Relaxed structures: Fm-3m NaBr(100) on Imma SiB3(010)

6 cells of NaBr(100) on 2 of SiB3(010), with [011] along [100]; the film is strained by +0.3% and −0.8% in the plane and +0.3% along its normal. The learned potential PET-MAD placed the film on the substrate, for up to three pairs of terminations. DFT then relaxed up to 6 Å on each side of the interface, with the rest of the substrate held and the rest of the film rigid, and the same atoms of each slab alone.

The interface (192 B, 42 Br, 42 Na and 64 Si atoms), relaxed in r2SCAN+rVV10:
340
Lattice="0 8.3524 0 -12.3993 0 0 0 0 60.48" pbc="T T F"
Si -6.38 2.188 7.678
Si -0.181 2.188 7.678
Si -8.672 2.213 8.083
Si -2.472 2.213 8.083
Si -9.319 4.143 9.032
Si -3.119 4.143 9.032
Si -6.202 0.407 9.074
Si -0.002 0.407 9.074
B -9.257 0.926 9.567
B -3.057 0.926 9.567
B -6.242 3.218 9.562
B -0.043 3.218 9.562
B -6.247 4.951 9.731
B -0.047 4.951 9.731
B -9.27 7.538 9.698
B -3.07 7.538 9.698
B -10.704 0.028 10.037
B -4.505 0.028 10.037
B -11.004 4.169 10.042
B -4.804 4.169 10.042
B -7.66 4.168 10.145
B -1.46 4.168 10.145
B -7.855 8.35 10.143
B -1.655 8.35 10.143
B -10.282 6.888 10.944
B -4.083 6.888 10.944
B -10.263 1.465 10.986
B -8.329 1.456 11.048
B -4.063 1.465 10.986
B -2.129 1.456 11.048
B -11.429 2.712 10.984
B -5.229 2.712 10.984
B -11.456 5.649 10.955
B -7.161 5.648 11.019
B -5.256 5.649 10.955
B -0.961 5.648 11.019
B -8.34 6.876 11.011
B -2.141 6.876 11.011
B -7.17 2.706 11.064
B -0.97 2.706 11.064
B -10.971 4.192 11.861
B -7.587 4.184 11.95
B -4.771 4.192 11.861
B -1.388 4.184 11.95
B -10.735 8.346 11.855
B -7.924 8.328 11.944
B -4.536 8.346 11.855
B -1.724 8.328 11.944
B -9.332 0.897 12.409
B -3.132 0.897 12.409
B -12.37 3.274 12.409
B -6.17 3.274 12.409
B -12.374 5.107 12.41
B -6.175 5.107 12.41
B -9.339 7.417 12.399
B -3.14 7.417 12.399
Si -9.285 4.177 12.941
Si -3.085 4.177 12.941
Si -6.223 8.349 12.937
Si -0.023 8.349 12.937
Si -9.693 1.936 14.124
Si -3.494 1.936 14.124
Si -12.005 2.24 14.124
Si -5.806 2.24 14.124
Si -12.005 6.112 14.124
Si -5.806 6.112 14.124
Si -9.693 6.417 14.124
Si -3.494 6.417 14.124
Si -6.215 0 15.319
Si -0.016 0 15.319
Si -9.284 4.176 15.319
Si -3.084 4.176 15.319
B -9.315 0.926 15.845
B -3.116 0.926 15.845
B -12.383 3.25 15.845
B -6.184 3.25 15.845
B -12.383 5.103 15.845
B -6.184 5.103 15.845
B -9.315 7.426 15.845
B -3.116 7.426 15.845
B -7.912 0 16.325
B -1.712 0 16.325
B -7.587 4.176 16.325
B -1.388 4.176 16.325
B -10.718 0 16.39
B -4.519 0 16.39
B -10.98 4.176 16.39
B -4.781 4.176 16.39
B -8.337 1.463 17.239
B -2.137 1.463 17.239
B -7.162 2.713 17.239
B -0.963 2.713 17.239
B -7.162 5.639 17.239
B -0.963 5.639 17.239
B -8.337 6.89 17.239
B -2.137 6.89 17.239
B -10.262 1.463 17.279
B -4.062 1.463 17.279
B -11.437 2.713 17.279
B -5.237 2.713 17.279
B -11.437 5.639 17.279
B -5.237 5.639 17.279
B -10.262 6.89 17.279
B -4.062 6.89 17.279
B -7.881 0 18.128
B -1.681 0 18.128
B -7.619 4.176 18.128
B -1.419 4.176 18.128
B -10.687 0 18.193
B -4.488 0 18.193
B -11.011 4.176 18.193
B -4.812 4.176 18.193
B -9.284 0.926 18.673
B -3.084 0.926 18.673
B -6.215 3.25 18.673
B -0.016 3.25 18.673
B -6.215 5.103 18.673
B -0.016 5.103 18.673
B -9.284 7.426 18.673
B -3.084 7.426 18.673
Si -12.383 0 19.199
Si -6.184 0 19.199
Si -9.315 4.176 19.199
Si -3.116 4.176 19.199
Si -8.905 1.936 20.395
Si -2.706 1.936 20.395
Si -6.594 2.24 20.395
Si -0.394 2.24 20.395
Si -6.594 6.112 20.395
Si -0.394 6.112 20.395
Si -8.905 6.417 20.395
Si -2.706 6.417 20.395
Si -12.383 0 21.591
Si -6.184 0 21.591
Si -9.315 4.176 21.591
Si -3.116 4.176 21.591
B -9.284 0.926 22.116
B -3.084 0.926 22.116
B -6.215 3.25 22.116
B -0.016 3.25 22.116
B -6.215 5.103 22.116
B -0.016 5.103 22.116
B -9.284 7.426 22.116
B -3.084 7.426 22.116
B -10.687 0 22.596
B -4.488 0 22.596
B -11.011 4.176 22.596
B -4.812 4.176 22.596
B -7.881 0 22.661
B -1.681 0 22.661
B -7.619 4.176 22.661
B -1.419 4.176 22.661
B -10.262 1.463 23.51
B -4.062 1.463 23.51
B -11.437 2.713 23.51
B -5.237 2.713 23.51
B -11.437 5.639 23.51
B -5.237 5.639 23.51
B -10.262 6.89 23.51
B -4.062 6.89 23.51
B -8.337 1.463 23.55
B -2.137 1.463 23.55
B -7.162 2.713 23.55
B -0.963 2.713 23.55
B -7.162 5.639 23.55
B -0.963 5.639 23.55
B -8.337 6.89 23.55
B -2.137 6.89 23.55
B -10.718 0 24.399
B -4.519 0 24.399
B -10.98 4.176 24.399
B -4.781 4.176 24.399
B -7.912 0 24.464
B -1.712 0 24.464
B -7.587 4.176 24.464
B -1.388 4.176 24.464
B -9.315 0.926 24.944
B -3.116 0.926 24.944
B -12.383 3.25 24.944
B -6.184 3.25 24.944
B -12.383 5.103 24.944
B -6.184 5.103 24.944
B -9.315 7.426 24.944
B -3.116 7.426 24.944
Si -6.215 0 25.47
Si -0.016 0 25.47
Si -9.284 4.176 25.47
Si -3.084 4.176 25.47
Si -9.693 1.936 26.666
Si -3.494 1.936 26.666
Si -12.005 2.24 26.666
Si -5.806 2.24 26.666
Si -12.005 6.112 26.666
Si -5.806 6.112 26.666
Si -9.693 6.417 26.666
Si -3.494 6.417 26.666
Si -9.267 4.213 27.858
Si -3.084 4.223 27.872
Si -6.221 8.313 27.867
Si -0.022 8.313 27.865
B -9.312 0.875 28.329
B -3.113 0.874 28.343
B -12.386 3.305 28.331
B -6.182 3.307 28.341
B -12.377 5.147 28.441
B -6.178 5.152 28.443
B -9.316 7.385 28.425
B -3.122 7.381 28.449
B -10.97 4.185 28.902
B -7.582 4.208 28.88
B -4.779 4.208 28.936
B -1.388 4.203 28.884
B -10.719 8.331 28.91
B -7.915 8.328 28.87
B -4.522 8.334 28.931
B -1.713 8.321 28.889
B -10.249 1.472 29.711
B -8.348 1.48 29.678
B -4.06 1.485 29.723
B -2.141 1.483 29.684
B -11.431 2.692 29.705
B -7.155 2.699 29.684
B -5.248 2.707 29.727
B -0.948 2.693 29.674
B -11.385 5.596 29.885
B -7.164 5.62 29.884
B -5.226 5.62 29.926
B -0.96 5.608 29.903
B -10.276 6.919 29.889
B -8.338 6.917 29.873
B -4.087 6.926 29.931
B -2.148 6.922 29.905
B -10.716 0.103 30.723
B -7.888 0.106 30.674
B -4.531 0.126 30.743
B -1.683 0.116 30.7
B -1.401 4.048 30.699
B -10.95 4.057 30.713
B -7.621 4.073 30.691
B -4.796 4.075 30.754
B -9.287 1.076 31.125
B -3.091 1.114 31.137
B -12.389 3.104 31.105
B -6.223 3.107 31.129
B -12.339 4.947 31.282
B -6.201 4.995 31.313
B -9.321 7.537 31.277
B -3.135 7.583 31.322
Si -6.239 0.515 31.72
Si -12.383 0.591 31.714
Si -9.277 3.616 31.717
Si -3.096 3.583 31.683
Si -0.472 6.617 32.293
Si -8.964 5.997 32.598
Si -2.704 6.05 32.66
Si -6.631 6.547 32.661
Na -3.913 0.811 33.842
Na -8.057 0.452 34.604
Na -12.153 4.267 34.727
Br -10.058 6.521 34.854
Na -12.309 0.354 34.961
Br -6.065 6.291 35.045
Br -1.868 2.435 35.129
Na -8.095 4.168 35.085
Na -3.983 4.287 35.122
Br -2.413 6.802 35.067
Br -10.195 2.274 35.166
Br -5.975 2.286 35.201
Br -12.261 0.215 37.947
Br -12.259 4.512 37.883
Br -8.138 0.242 37.959
Na -1.941 2.348 38.012
Na -10.203 2.352 38.031
Br -8.115 4.455 38.014
Br -4.007 4.473 38.04
Br -3.983 0.264 38.087
Na -6.039 2.308 38.055
Na -10.159 6.534 38.054
Na -6.047 6.593 38.088
Na -1.97 6.552 38.09
Na -12.261 0.288 40.974
Na -8.127 0.288 40.974
Na -3.994 0.288 40.974
Br -10.194 2.376 40.974
Br -6.061 2.376 40.974
Br -1.928 2.376 40.974
Na -12.261 4.464 40.974
Na -8.127 4.464 40.974
Na -3.994 4.464 40.974
Br -10.194 6.552 40.974
Br -6.061 6.552 40.974
Br -1.928 6.552 40.974
Br -12.261 0.288 43.929
Br -8.127 0.288 43.929
Br -3.994 0.288 43.929
Na -10.194 2.376 43.929
Na -6.061 2.376 43.929
Na -1.928 2.376 43.929
Br -12.261 4.464 43.929
Br -8.127 4.464 43.929
Br -3.994 4.464 43.929
Na -10.194 6.552 43.929
Na -6.061 6.552 43.929
Na -1.928 6.552 43.929
Na -12.261 0.288 46.884
Na -8.127 0.288 46.884
Na -3.994 0.288 46.884
Br -10.194 2.376 46.884
Br -6.061 2.376 46.884
Br -1.928 2.376 46.884
Na -12.261 4.464 46.884
Na -8.127 4.464 46.884
Na -3.994 4.464 46.884
Br -10.194 6.552 46.884
Br -6.061 6.552 46.884
Br -1.928 6.552 46.884
Br -12.26 0.285 49.82
Br -8.127 0.285 49.82
Br -3.994 0.285 49.82
Br -12.26 4.461 49.82
Br -8.127 4.461 49.82
Br -3.994 4.461 49.82
Na -10.186 2.378 49.858
Na -6.053 2.378 49.858
Na -1.92 2.378 49.858
Na -10.186 6.554 49.858
Na -6.053 6.554 49.858
Na -1.92 6.554 49.858
Na -12.258 0.285 52.723
Na -8.124 0.285 52.723
Na -3.991 0.285 52.723
Na -12.258 4.461 52.723
Na -8.124 4.461 52.723
Na -3.991 4.461 52.723
Br -10.192 2.371 52.854
Br -6.059 2.371 52.854
Br -1.926 2.371 52.854
Br -10.192 6.547 52.854
Br -6.059 6.547 52.854
Br -1.926 6.547 52.854

The slab of Imma SiB3(010) alone (192 B and 64 Si atoms), relaxed in r2SCAN+rVV10:
256
Lattice="0 8.3524 0 -12.3993 0 0 0 0 38.4" pbc="T T F"
Si -6.38 2.188 6.691
Si -0.181 2.188 6.691
Si -8.672 2.213 7.096
Si -2.472 2.213 7.096
Si -9.319 4.143 8.045
Si -3.119 4.143 8.045
Si -6.202 0.407 8.087
Si -0.002 0.407 8.087
B -9.257 0.926 8.58
B -3.057 0.926 8.58
B -6.242 3.218 8.575
B -0.043 3.218 8.575
B -6.247 4.951 8.744
B -0.047 4.951 8.744
B -9.27 7.538 8.711
B -3.07 7.538 8.711
B -10.704 0.028 9.05
B -4.505 0.028 9.05
B -11.004 4.169 9.055
B -4.804 4.169 9.055
B -7.66 4.168 9.158
B -1.46 4.168 9.158
B -7.855 8.35 9.155
B -1.655 8.35 9.155
B -10.263 1.465 9.999
B -4.063 1.465 9.999
B -11.429 2.712 9.997
B -5.229 2.712 9.997
B -11.456 5.649 9.968
B -7.161 5.648 10.032
B -5.256 5.649 9.968
B -0.961 5.648 10.032
B -10.282 6.888 9.957
B -8.34 6.876 10.024
B -4.083 6.888 9.957
B -2.141 6.876 10.024
B -8.329 1.456 10.061
B -2.129 1.456 10.061
B -7.17 2.706 10.076
B -0.97 2.706 10.076
B -10.971 4.192 10.874
B -4.771 4.192 10.874
B -10.735 8.346 10.867
B -4.536 8.346 10.867
B -7.587 4.184 10.963
B -1.388 4.184 10.963
B -7.924 8.328 10.957
B -1.724 8.328 10.957
B -9.332 0.897 11.421
B -3.132 0.897 11.421
B -12.37 3.274 11.421
B -6.17 3.274 11.421
B -12.374 5.107 11.423
B -6.175 5.107 11.423
B -9.339 7.417 11.411
B -3.14 7.417 11.411
Si -6.223 8.349 11.95
Si -0.023 8.349 11.95
Si -9.285 4.177 11.954
Si -3.085 4.177 11.954
Si -9.693 1.936 13.136
Si -3.494 1.936 13.136
Si -12.005 2.24 13.136
Si -5.806 2.24 13.136
Si -12.005 6.112 13.136
Si -5.806 6.112 13.136
Si -9.693 6.417 13.136
Si -3.494 6.417 13.136
Si -6.215 0 14.332
Si -0.016 0 14.332
Si -9.284 4.176 14.332
Si -3.084 4.176 14.332
B -9.315 0.926 14.858
B -3.116 0.926 14.858
B -12.383 3.25 14.858
B -6.184 3.25 14.858
B -12.383 5.103 14.858
B -6.184 5.103 14.858
B -9.315 7.426 14.858
B -3.116 7.426 14.858
B -7.912 0 15.338
B -1.712 0 15.338
B -7.587 4.176 15.338
B -1.388 4.176 15.338
B -10.718 0 15.403
B -4.519 0 15.403
B -10.98 4.176 15.403
B -4.781 4.176 15.403
B -10.262 1.463 16.292
B -8.337 1.463 16.252
B -4.062 1.463 16.292
B -2.137 1.463 16.252
B -11.437 2.713 16.292
B -7.162 2.713 16.252
B -5.237 2.713 16.292
B -0.963 2.713 16.252
B -11.437 5.639 16.292
B -7.162 5.639 16.252
B -5.237 5.639 16.292
B -0.963 5.639 16.252
B -10.262 6.89 16.292
B -8.337 6.89 16.252
B -4.062 6.89 16.292
B -2.137 6.89 16.252
B -7.881 0 17.141
B -1.681 0 17.141
B -7.619 4.176 17.141
B -1.419 4.176 17.141
B -10.687 0 17.206
B -4.488 0 17.206
B -11.011 4.176 17.206
B -4.812 4.176 17.206
B -9.284 0.926 17.686
B -3.084 0.926 17.686
B -6.215 3.25 17.686
B -0.016 3.25 17.686
B -6.215 5.103 17.686
B -0.016 5.103 17.686
B -9.284 7.426 17.686
B -3.084 7.426 17.686
Si -12.383 0 18.212
Si -6.184 0 18.212
Si -9.315 4.176 18.212
Si -3.116 4.176 18.212
Si -8.905 1.936 19.407
Si -2.706 1.936 19.407
Si -6.594 2.24 19.407
Si -0.394 2.24 19.407
Si -6.594 6.112 19.407
Si -0.394 6.112 19.407
Si -8.905 6.417 19.407
Si -2.706 6.417 19.407
Si -12.383 0 20.604
Si -6.184 0 20.604
Si -9.315 4.176 20.604
Si -3.116 4.176 20.604
B -9.284 0.926 21.129
B -3.084 0.926 21.129
B -6.215 3.25 21.129
B -0.016 3.25 21.129
B -6.215 5.103 21.129
B -0.016 5.103 21.129
B -9.284 7.426 21.129
B -3.084 7.426 21.129
B -10.687 0 21.609
B -4.488 0 21.609
B -11.011 4.176 21.609
B -4.812 4.176 21.609
B -7.881 0 21.674
B -1.681 0 21.674
B -7.619 4.176 21.674
B -1.419 4.176 21.674
B -10.262 1.463 22.523
B -4.062 1.463 22.523
B -11.437 2.713 22.523
B -5.237 2.713 22.523
B -11.437 5.639 22.523
B -5.237 5.639 22.523
B -10.262 6.89 22.523
B -4.062 6.89 22.523
B -8.337 1.463 22.563
B -2.137 1.463 22.563
B -7.162 2.713 22.563
B -0.963 2.713 22.563
B -7.162 5.639 22.563
B -0.963 5.639 22.563
B -8.337 6.89 22.563
B -2.137 6.89 22.563
B -10.718 0 23.412
B -4.519 0 23.412
B -10.98 4.176 23.412
B -4.781 4.176 23.412
B -7.912 0 23.477
B -1.712 0 23.477
B -7.587 4.176 23.477
B -1.388 4.176 23.477
B -9.315 0.926 23.957
B -3.116 0.926 23.957
B -12.383 3.25 23.957
B -6.184 3.25 23.957
B -12.383 5.103 23.957
B -6.184 5.103 23.957
B -9.315 7.426 23.957
B -3.116 7.426 23.957
Si -6.215 0 24.483
Si -0.016 0 24.483
Si -9.284 4.176 24.483
Si -3.084 4.176 24.483
Si -9.693 1.936 25.679
Si -3.494 1.936 25.679
Si -12.005 2.24 25.679
Si -5.806 2.24 25.679
Si -12.005 6.112 25.679
Si -5.806 6.112 25.679
Si -9.693 6.417 25.679
Si -3.494 6.417 25.679
Si -9.28 4.214 26.879
Si -3.081 4.214 26.878
Si -6.218 8.315 26.879
Si -0.019 8.315 26.878
B -9.308 0.875 27.353
B -3.107 0.875 27.352
B -12.39 3.301 27.353
B -6.191 3.301 27.353
B -12.38 5.14 27.445
B -6.18 5.14 27.446
B -9.319 7.389 27.446
B -3.119 7.389 27.446
B -10.979 4.193 27.936
B -7.59 4.203 27.897
B -4.779 4.192 27.936
B -1.391 4.202 27.895
B -10.72 8.336 27.936
B -7.909 8.326 27.896
B -4.52 8.337 27.936
B -1.708 8.326 27.896
B -10.253 1.476 28.737
B -8.34 1.478 28.702
B -4.052 1.476 28.735
B -2.139 1.478 28.702
B -11.446 2.701 28.737
B -7.161 2.698 28.702
B -5.246 2.7 28.736
B -0.96 2.699 28.702
B -11.412 5.607 28.914
B -7.16 5.613 28.891
B -5.211 5.606 28.915
B -0.963 5.613 28.889
B -10.288 6.922 28.914
B -8.337 6.916 28.889
B -4.088 6.923 28.916
B -2.138 6.916 28.89
B -7.887 0.102 29.721
B -1.689 0.102 29.722
B -7.61 4.074 29.722
B -1.413 4.074 29.721
B -10.713 0.112 29.757
B -4.512 0.115 29.757
B -10.987 4.064 29.757
B -4.787 4.062 29.757
B -9.285 1.095 30.157
B -3.086 1.101 30.158
B -6.213 3.075 30.157
B -0.014 3.08 30.157
B -12.375 5 30.308
B -6.173 5 30.311
B -9.325 7.53 30.309
B -3.126 7.529 30.311
Si -12.391 0.645 30.714
Si -6.191 0.646 30.71
Si -9.307 3.539 30.716
Si -3.108 3.528 30.711
Si -8.878 5.898 31.494
Si -2.693 5.898 31.502
Si -6.612 6.629 31.5
Si -0.428 6.633 31.49

The strained slab of Fm-3m NaBr(100) alone (42 Br and 42 Na atoms), relaxed in r2SCAN+rVV10:
84
Lattice="0 8.3524 0 -12.3993 0 0 0 0 32" pbc="T T F"
Br -10.205 2.558 7.077
Br -6.075 2.555 7.088
Br -1.944 2.56 7.081
Br -10.202 6.734 7.079
Br -6.067 6.73 7.081
Br -1.937 6.735 7.076
Na -12.269 0.471 7.209
Na -8.133 0.466 7.207
Na -4.001 0.47 7.215
Na -12.267 4.649 7.21
Na -8.135 4.647 7.211
Na -3.995 4.64 7.21
Br -12.277 0.468 10.105
Br -8.145 0.471 10.108
Br -4.012 0.465 10.11
Na -10.21 2.559 10.064
Na -6.078 2.556 10.063
Na -1.941 2.559 10.067
Br -12.278 4.647 10.106
Br -8.146 4.647 10.109
Br -4.011 4.642 10.108
Na -10.207 6.736 10.065
Na -6.078 6.732 10.069
Na -1.941 6.731 10.066
Na -12.277 0.472 13.045
Na -8.144 0.472 13.045
Na -4.011 0.472 13.045
Br -10.211 2.561 13.045
Br -6.078 2.561 13.045
Br -1.944 2.561 13.045
Na -12.277 4.649 13.045
Na -8.144 4.649 13.045
Na -4.011 4.649 13.045
Br -10.211 6.737 13.045
Br -6.078 6.737 13.045
Br -1.944 6.737 13.045
Br -12.277 0.472 16
Br -8.144 0.472 16
Br -4.011 0.472 16
Na -10.211 2.561 16
Na -6.078 2.561 16
Na -1.944 2.561 16
Br -12.277 4.649 16
Br -8.144 4.649 16
Br -4.011 4.649 16
Na -10.211 6.737 16
Na -6.078 6.737 16
Na -1.944 6.737 16
Na -12.277 0.472 18.954
Na -8.144 0.472 18.954
Na -4.011 0.472 18.954
Br -10.211 2.561 18.954
Br -6.078 2.561 18.954
Br -1.944 2.561 18.954
Na -12.277 4.649 18.954
Na -8.144 4.649 18.954
Na -4.011 4.649 18.954
Br -10.211 6.737 18.954
Br -6.078 6.737 18.954
Br -1.944 6.737 18.954
Br -12.277 0.469 21.891
Br -8.144 0.469 21.891
Br -4.011 0.469 21.891
Na -10.202 2.563 21.928
Na -6.069 2.563 21.928
Na -1.936 2.563 21.928
Br -12.277 4.646 21.891
Br -8.144 4.646 21.891
Br -4.011 4.646 21.891
Na -10.202 6.739 21.928
Na -6.069 6.739 21.928
Na -1.936 6.739 21.928
Na -12.274 0.469 24.793
Na -8.141 0.469 24.793
Na -4.008 0.469 24.793
Na -12.274 4.646 24.793
Na -8.141 4.646 24.793
Na -4.008 4.646 24.793
Br -10.209 2.555 24.924
Br -6.076 2.555 24.924
Br -1.943 2.555 24.924
Br -10.209 6.732 24.924
Br -6.076 6.732 24.924
Br -1.943 6.732 24.924
